Relaxed surfaces of InRbZn2O4 (R-3m)

Miller indices refer to the conventional cell with roughly a = 3.3 Å, c = 34.7 Å. A slab's termination, or an adsorbate's site, needn't be the most stable one. Unless it was free, the lattice is the bulk crystal's, which may come from another functional.

A (0001) slab (2 In, 8 O, 2 Rb and 4 Zn atoms), relaxed in r2SCAN:
16
Lattice="3.2856 0 0 0 5.6908 0 0 0 27.5837" pbc="T T F"
Rb 0 5.646 8.248
O 1.643 0.919 10.057
O 0 3.816 10.094
Zn 0 1.938 10.715
Zn 1.643 4.695 10.795
O 0 1.896 12.69
O 1.643 4.744 12.727
In 1.643 0.948 13.792
In 0 3.794 13.792
O 0 0.001 14.894
O 1.643 2.844 14.857
Zn 1.643 2.893 16.788
Zn 0 5.65 16.869
O 1.643 0.977 17.526
O 0 3.772 17.489
Rb 0 1.942 19.336

A (0001) slab (1 In, 4 O, 1 Rb and 2 Zn atoms), relaxed in r2SCAN with the first 2 atoms held:
8
Lattice="3.2856 0 0 -1.6428 2.8454 0 0 0 25.4705" pbc="T T F"
In 0 0 11.679
O 0 1.897 12.762
O 0 0 8.328
Zn 1.643 0.948 8.603
O 1.643 0.948 10.7
Zn 0 1.897 14.633
O 0 0 15.506
Rb 1.643 0.948 17.358

A (01-12) slab (4 In, 16 O, 4 Rb and 8 Zn atoms), relaxed in r2SCAN:
32
Lattice="3.2856 0 0 0 11.8367 0 0 0 27.1711" pbc="T T F"
O 0 10.457 8.327
Zn 0 8.583 8.597
Rb 0 5.123 8.744
O 1.643 7.649 8.903
In 1.643 11.292 9.392
O 1.643 3.302 9.98
O 0 0.469 10.394
Zn 0 2.475 10.678
Zn 1.643 8.004 10.98
O 1.643 9.978 11.101
O 0 7.237 11.669
Rb 1.643 4.991 12.11
In 0 10.954 12.189
O 0 2.729 12.725
O 1.643 -0.001 13.28
Zn 1.643 1.965 13.488
Zn 0 7.592 13.683
O 0 9.557 13.891
O 1.643 6.827 14.446
In 1.643 10.439 14.982
Rb 0 4.566 15.061
O 1.643 2.32 15.502
O 0 11.415 16.07
Zn 0 1.553 16.191
Zn 1.643 7.081 16.493
O 1.643 9.087 16.777
O 0 6.254 17.191
In 0 10.101 17.779
O 0 1.908 18.268
Rb 1.643 4.434 18.427
Zn 1.643 0.974 18.574
O 1.643 10.937 18.844

A (10-11) slab (8 In, 32 O, 8 Rb and 16 Zn atoms), relaxed in r2SCAN:
64
Lattice="6.5712 0 0 -1.6428 11.7221 0 0 0 27.2443" pbc="T T F"
Rb 1.64 3.212 7.03
O 0 10.807 8.459
O 3.285 10.785 8.471
O 0.052 3.502 9.081
O 3.233 3.497 9.08
Zn 3.287 9.037 9.19
Zn -0.002 9.053 9.182
In -0.006 0.047 9.424
In 3.291 0.051 9.422
O 1.638 8.22 9.699
O 4.932 8.225 9.712
Zn 4.929 3.14 9.893
Zn 1.642 3.131 10.132
O 4.929 1.166 10.243
O 1.642 1.149 10.259
Rb -0.006 5.924 10.291
Rb 3.29 5.919 10.291
O 1.646 10.798 11.365
O 4.925 10.799 11.369
Zn 1.643 8.866 11.696
Zn 4.928 8.87 11.713
O 4.927 3.982 11.836
O 1.644 4.001 11.919
In 1.644 0.24 12.234
In 4.927 0.261 12.226
O 0.005 8.246 12.549
O 3.28 8.241 12.547
Zn -0.026 3.381 12.789
Zn 3.312 3.377 12.793
O 0.002 1.413 13.061
O 3.284 1.409 13.067
Rb 1.643 6.21 13.637
Rb 4.929 6.203 13.607
O -0.002 11 14.184
O 3.288 11.004 14.177
Zn 0.026 9.032 14.455
Zn 3.259 9.036 14.451
O -0.005 4.166 14.695
O 3.291 4.171 14.697
In 3.287 0.429 15.019
In -0.001 0.451 15.01
O 4.927 8.412 15.325
O 1.644 8.431 15.408
Zn 1.644 3.543 15.531
Zn 4.928 3.547 15.549
O 1.647 1.614 15.875
O 4.925 1.614 15.88
Rb 0.006 6.488 16.953
Rb 3.281 6.494 16.954
O 1.642 11.247 17.001
O 4.929 11.264 16.986
Zn 4.929 9.282 17.113
Zn 1.643 9.272 17.351
O 1.639 4.188 17.533
O 4.933 4.193 17.545
In 1.649 0.644 17.82
In 4.923 0.64 17.823
Zn 0.002 3.36 18.062
Zn 3.285 3.376 18.054
O -0.052 8.91 18.163
O 3.338 8.916 18.165
O 0 1.606 18.785
O 3.286 1.627 18.773
Rb 4.931 9.2 20.215

A (11-20) slab (7 In, 28 O, 7 Rb and 14 Zn atoms), relaxed in r2SCAN:
56
Lattice="5.6908 0 0 1.8969 11.6837 0 0 0 25.7568" pbc="T T F"
Rb 3.794 5.842 7.187
O 1.722 1.056 7.923
O 5.866 10.628 7.923
O 5.555 3.811 8.043
O 2.032 7.872 8.043
In 0 0 8.097
Zn 1.444 2.886 8.389
Zn 6.144 8.798 8.389
Rb 0.948 5.842 9.413
In 2.845 0 9.512
O 4.699 1.115 9.619
Zn 4.613 3.095 9.596
O 2.727 3.677 9.597
O 4.861 8.007 9.597
Zn 2.974 8.589 9.596
O 2.888 10.568 9.619
Rb 3.794 5.842 11.101
O 1.89 1.074 11.21
O 5.698 10.61 11.21
In 0 0 11.258
Zn 1.809 3.031 11.299
O 5.625 3.708 11.252
O 1.962 7.976 11.252
Zn 5.779 8.652 11.299
In 2.845 0 12.878
O 4.729 1.081 12.878
Zn 4.685 3.045 12.878
O 2.798 3.729 12.878
Rb 0.948 5.842 12.878
O 4.79 7.954 12.878
Zn 2.903 8.638 12.878
O 2.859 10.603 12.878
In 0 0 14.498
O 1.89 1.074 14.547
Zn 1.809 3.031 14.458
O 5.625 3.708 14.505
O 1.962 7.976 14.505
Zn 5.779 8.652 14.458
O 5.698 10.61 14.547
Rb 3.794 5.842 14.655
O 4.699 1.115 16.138
O 2.888 10.568 16.138
In 2.845 0 16.245
Zn 4.613 3.095 16.161
O 2.727 3.677 16.16
O 4.861 8.007 16.16
Zn 2.974 8.589 16.161
Rb 0.948 5.842 16.344
Zn 1.444 2.886 17.368
Zn 6.144 8.798 17.368
In 0 0 17.66
O 5.555 3.811 17.713
O 2.032 7.872 17.713
O 1.722 1.056 17.834
O 5.866 10.628 17.834
Rb 3.794 5.842 18.57
